Relaxed structures from a DFT study of SiH3SiH2 adsorbed on Ir(111) precovered with 13.6 F per nm²

They can include metastable forms and reference structures, such as a clean host or a free molecule. Learned potentials proposed many of the starting structures, and made any amorphous part.

A slab (F14H5Ir96Si2), relaxed in rev-vdW-DF2 with the first 64 atoms held:
117
Lattice="10.9144 0 0 -5.4572 9.4522 0 0 0 27.5" pbc="T T F"
Ir 1.364 0.788 6
Ir 4.093 0.788 6
Ir 6.822 0.788 6
Ir 9.55 0.788 6
Ir 0 3.151 6
Ir 2.729 3.151 6
Ir 5.457 3.151 6
Ir 8.186 3.151 6
Ir -1.364 5.514 6
Ir 1.364 5.514 6
Ir 4.093 5.514 6
Ir 6.822 5.514 6
Ir -2.729 7.877 6
Ir 0 7.877 6
Ir 2.729 7.877 6
Ir 5.457 7.877 6
Ir 0 0 8.228
Ir 2.729 0 8.228
Ir 5.457 0 8.228
Ir 8.186 0 8.228
Ir -1.364 2.363 8.228
Ir 1.364 2.363 8.228
Ir 4.093 2.363 8.228
Ir 6.822 2.363 8.228
Ir -2.729 4.726 8.228
Ir 0 4.726 8.228
Ir 2.729 4.726 8.228
Ir 5.457 4.726 8.228
Ir -4.093 7.089 8.228
Ir -1.364 7.089 8.228
Ir 1.364 7.089 8.228
Ir 4.093 7.089 8.228
Ir 0 1.575 10.456
Ir 2.729 1.575 10.456
Ir 5.457 1.575 10.456
Ir 8.186 1.575 10.456
Ir -1.364 3.938 10.456
Ir 1.364 3.938 10.456
Ir 4.093 3.938 10.456
Ir 6.822 3.938 10.456
Ir -2.729 6.301 10.456
Ir 0 6.301 10.456
Ir 2.729 6.301 10.456
Ir 5.457 6.301 10.456
Ir -4.093 8.665 10.456
Ir -1.364 8.665 10.456
Ir 1.364 8.665 10.456
Ir 4.093 8.665 10.456
Ir 1.364 0.788 12.684
Ir 4.093 0.788 12.684
Ir 6.822 0.788 12.684
Ir 9.55 0.788 12.684
Ir 0 3.151 12.684
Ir 2.729 3.151 12.684
Ir 5.457 3.151 12.684
Ir 8.186 3.151 12.684
Ir -1.364 5.514 12.684
Ir 1.364 5.514 12.684
Ir 4.093 5.514 12.684
Ir 6.822 5.514 12.684
Ir -2.729 7.877 12.684
Ir 0 7.877 12.684
Ir 2.729 7.877 12.684
Ir 5.457 7.877 12.684
Ir -1.358 2.351 14.931
Ir 1.363 2.358 14.937
Ir 4.101 2.359 14.938
Ir 6.835 2.362 14.941
Ir -2.725 4.721 14.915
Ir 0.004 4.73 14.926
Ir 2.736 4.723 14.938
Ir 5.47 4.724 14.94
Ir -4.09 7.085 14.935
Ir -1.355 7.083 14.927
Ir 1.369 7.087 14.943
Ir 4.1 7.086 14.944
Ir -5.448 9.443 14.946
Ir -2.723 9.439 14.94
Ir 0.007 9.448 14.942
Ir 2.735 9.446 14.942
Ir 0.01 1.569 17.088
Ir 2.732 1.569 17.08
Ir 5.471 1.579 17.08
Ir 8.198 1.573 17.084
Ir -1.361 3.938 17.13
Ir 1.366 3.934 17.078
Ir 4.102 3.932 17.08
Ir 6.849 3.949 17.091
Ir -0.017 6.289 17.093
Ir 2.726 6.294 17.081
Ir 5.471 6.295 17.09
Ir -4.074 8.641 17.102
Ir -1.359 8.655 17.087
Ir 1.372 8.657 17.086
Ir 4.103 8.659 17.089
Ir -2.719 6.288 17.158
H -1.101 3.473 18.727
F 8.19 1.524 18.988
F 0.018 1.552 19
F 2.738 1.575 18.974
F 5.483 1.593 18.972
F 1.417 3.925 18.982
F 4.106 3.924 18.973
F 6.819 3.896 19.016
F 0.053 6.293 19.018
F 2.713 6.29 18.974
F 5.295 6.3 18.981
F -4.081 8.651 19.018
F 1.381 8.654 18.979
F 4.1 8.661 18.983
F -1.271 8.811 18.978
Si -2.683 6.233 19.653
Si -1.535 4.248 20.137
H 6.88 6.124 20.253
H -1.911 7.348 20.253
H 8.611 3.109 20.699
H -0.16 4.348 20.689
